Relaxed structures: Amm2 BaTiO3(100) on Pm-3m Mg3NF3(100)

1 cell of BaTiO3(100) on 1 of Mg3NF3(100), with [01-1] along [010]; the film is strained by +4.3% and +4.0% in the plane and −2.5% along its normal. The learned potential PET-MAD placed the film on the substrate, for up to three pairs of terminations. DFT then relaxed up to 6 Å on each side of the interface, with the rest of the substrate held and the rest of the film rigid, and the same atoms of each slab alone.

The interface (5 Ba, 15 F, 15 Mg, 5 N, 15 O and 5 Ti atoms), relaxed in r2SCAN+rVV10:
60
Lattice="4.1812 0 0 0 4.1812 0 0 0 51.84" pbc="T T F"
F 4.176 2.088 6.803
F 2.084 4.179 6.802
Mg 2.087 2.087 6.872
N 2.087 2.088 8.925
Mg 4.178 2.087 8.899
Mg 2.085 4.179 8.897
F 4.178 4.179 8.937
Mg 2.089 2.089 11.016
F 4.179 2.089 11.016
F 2.087 4.18 11.017
F 0 0 13.112
Mg 2.091 0 13.112
Mg 0 2.091 13.112
N 2.091 2.091 13.112
F 2.091 0 15.203
F 0 2.091 15.203
Mg 2.091 2.091 15.203
F 0 0 17.293
Mg 2.091 0 17.293
Mg 0 2.091 17.293
N 2.091 2.091 17.293
F 2.091 0 19.384
F 0 2.091 19.384
Mg 2.091 2.091 19.384
F 0.001 0.001 21.479
Mg 2.092 0 21.485
Mg 0.001 2.091 21.485
N 2.092 2.091 21.481
F 2.093 0 23.582
F 0.003 2.091 23.582
Mg 2.092 2.093 23.573
F 0.002 0.002 25.52
Mg 2.102 0.013 25.695
N 2.096 2.09 25.688
Mg 4.173 2.084 25.695
O 0.091 2.106 27.71
Ti 1.944 2.242 27.734
O 2.081 4.097 27.71
Ba 4.104 0.082 29.585
O 2.154 2.035 29.634
O 0.107 2.108 31.559
Ti 1.931 2.257 31.57
O 2.079 4.081 31.559
Ba 4.104 0.083 33.49
O 2.151 2.042 33.491
O 0.107 2.084 35.427
Ti 1.937 2.257 35.425
O 2.056 4.079 35.426
Ba 4.104 0.083 37.362
O 2.151 2.042 37.363
O 0.107 2.084 39.299
Ti 1.937 2.257 39.297
O 2.056 4.079 39.299
Ba 4.098 0.089 41.207
O 2.156 2.036 41.219
O 0.081 2.12 43.185
Ti 1.942 2.245 43.2
O 2.066 4.108 43.186
Ba 4.076 0.119 44.962
O 2.166 2.019 45.044

The strained slab of Amm2 BaTiO3(100) alone (5 Ba, 15 O and 5 Ti atoms), relaxed in r2SCAN+rVV10:
25
Lattice="4.1812 0 0 0 4.1812 0 0 0 30.72" pbc="T T F"
O 0.175 2.058 6.692
O 2.133 4.016 6.692
Ti 1.952 2.24 6.794
Ba 4.123 0.068 8.512
O 2.157 2.035 8.623
O 0.114 2.105 10.556
Ti 1.929 2.261 10.575
O 2.084 4.078 10.556
Ba 4.105 0.084 12.484
O 2.152 2.043 12.485
O 0.108 2.085 14.421
Ti 1.938 2.258 14.419
O 2.058 4.08 14.42
Ba 4.105 0.084 16.356
O 2.152 2.043 16.357
O 0.108 2.085 18.293
Ti 1.938 2.258 18.291
O 2.058 4.08 18.292
Ba 4.099 0.09 20.201
O 2.157 2.037 20.213
O 0.082 2.121 22.179
Ti 1.944 2.246 22.194
O 2.067 4.109 22.179
Ba 4.077 0.12 23.956
O 2.167 2.02 24.037

The interface (5 Ba, 15 F, 15 Mg, 5 N, 15 O and 5 Ti atoms), relaxed in r2SCAN+rVV10:
60
Lattice="4.1812 0 0 0 4.1812 0 0 0 51.84" pbc="T T F"
F 4.177 4.178 6.682
N 2.085 2.088 6.93
Mg 4.176 2.087 6.892
Mg 2.086 4.178 6.892
Mg 2.087 2.088 9.022
F 4.178 2.087 9.029
F 2.086 4.179 9.03
F 0 0 11.136
N 2.09 2.09 11.131
Mg 4.18 2.089 11.124
Mg 2.091 4.18 11.123
F 2.091 0 13.226
F 0 2.091 13.226
Mg 2.091 2.091 13.226
F 0 0 15.317
Mg 2.091 0 15.317
Mg 0 2.091 15.317
N 2.091 2.091 15.317
F 2.091 0 17.407
F 0 2.091 17.407
Mg 2.091 2.091 17.407
F 0 0 19.498
Mg 2.091 0 19.498
Mg 0 2.091 19.498
N 2.091 2.091 19.498
F 2.091 0.001 21.597
F 0.001 2.092 21.597
Mg 2.091 2.091 21.599
F 0 0.003 23.714
Mg 2.09 0.002 23.696
Mg 0 2.094 23.696
N 2.091 2.093 23.698
F 0.005 2.104 25.78
Mg 2.087 2.098 25.815
F 2.081 4.18 25.78
Ba 4.119 0.063 27.811
O 2.143 2.046 27.785
O 0.098 2.107 29.675
Ti 1.942 2.244 29.668
O 2.078 4.09 29.675
Ba 4.101 0.083 31.632
O 2.156 2.036 31.621
O 0.109 2.082 33.548
Ti 1.938 2.255 33.547
O 2.058 4.077 33.548
Ba 4.105 0.081 35.484
O 2.152 2.039 35.485
O 0.109 2.082 37.421
Ti 1.938 2.255 37.419
O 2.058 4.077 37.42
Ba 4.105 0.081 39.356
O 2.152 2.039 39.357
O 0.119 2.1 41.285
Ti 1.927 2.258 41.268
O 2.086 4.072 41.284
O 2.154 2.034 43.215
Ba 4.116 0.071 43.332
Ti 1.95 2.24 45.051
O 0.177 2.06 45.157
O 2.128 4.016 45.159

The strained slab of Amm2 BaTiO3(100) alone (5 Ba, 15 O and 5 Ti atoms), relaxed in r2SCAN+rVV10:
25
Lattice="4.1812 0 0 0 4.1812 0 0 0 30.72" pbc="T T F"
O 2.166 2.027 6.677
Ba 4.074 0.109 6.763
O 0.084 2.118 8.541
Ti 1.945 2.242 8.522
O 2.069 4.106 8.542
Ba 4.102 0.086 10.529
O 2.156 2.038 10.504
O 0.11 2.084 12.429
Ti 1.939 2.257 12.427
O 2.059 4.079 12.429
Ba 4.106 0.083 14.365
O 2.153 2.041 14.365
O 0.11 2.084 16.301
Ti 1.939 2.257 16.299
O 2.059 4.079 16.301
Ba 4.106 0.083 18.237
O 2.153 2.041 18.238
Ti 1.929 2.26 20.149
O 0.12 2.102 20.165
O 2.087 4.074 20.165
O 2.155 2.036 22.096
Ba 4.117 0.073 22.212
Ti 1.951 2.242 23.931
O 0.178 2.062 24.038
O 2.129 4.018 24.039

The interface (5 Ba, 15 F, 15 Mg, 5 N, 15 O and 5 Ti atoms), relaxed in r2SCAN+rVV10:
60
Lattice="4.1812 0 0 0 4.1812 0 0 0 51.84" pbc="T T F"
F 4.177 4.178 6.632
Mg 4.176 2.087 6.842
Mg 2.086 4.178 6.843
N 2.085 2.088 6.881
Mg 2.087 2.088 8.973
F 4.178 2.087 8.979
F 2.086 4.179 8.98
F 0 0 11.086
N 2.09 2.09 11.082
Mg 4.18 2.089 11.075
Mg 2.091 4.18 11.073
F 2.091 0 13.176
F 0 2.091 13.176
Mg 2.091 2.091 13.176
F 0 0 15.267
Mg 2.091 0 15.267
Mg 0 2.091 15.267
N 2.091 2.091 15.267
F 2.091 0 17.358
F 0 2.091 17.358
Mg 2.091 2.091 17.358
F 0 0 19.448
Mg 2.091 0 19.448
Mg 0 2.091 19.448
N 2.091 2.091 19.448
F 2.089 0 21.547
F 0 2.091 21.547
Mg 2.091 2.091 21.548
Mg 2.085 0.001 23.616
F 4.178 0 23.63
Mg 0.001 2.09 23.678
N 2.09 2.09 23.654
F 4.169 2.094 25.663
Mg 2.122 2.104 25.759
F 2.045 4.166 25.919
O 1.917 2.011 27.793
O 4.125 0.026 27.987
Ti 1.678 0.143 27.957
Ba 3.877 2.177 29.723
O 1.952 4.164 29.805
O 4.077 0.041 31.741
O 1.863 2.015 31.733
Ti 1.71 0.194 31.751
Ba 3.887 2.201 33.666
O 1.934 4.159 33.666
O 4.072 0.021 35.602
Ti 1.72 0.194 35.6
O 1.839 2.015 35.602
Ba 3.887 2.201 37.538
O 1.934 4.159 37.538
O 4.072 0.021 39.474
Ti 1.72 0.194 39.472
O 1.839 2.015 39.474
Ba 3.881 2.207 41.382
O 1.939 4.154 41.394
O 4.045 0.057 43.36
Ti 1.725 0.181 43.375
O 1.849 2.045 43.361
Ba 3.859 2.237 45.138
O 1.949 4.137 45.219
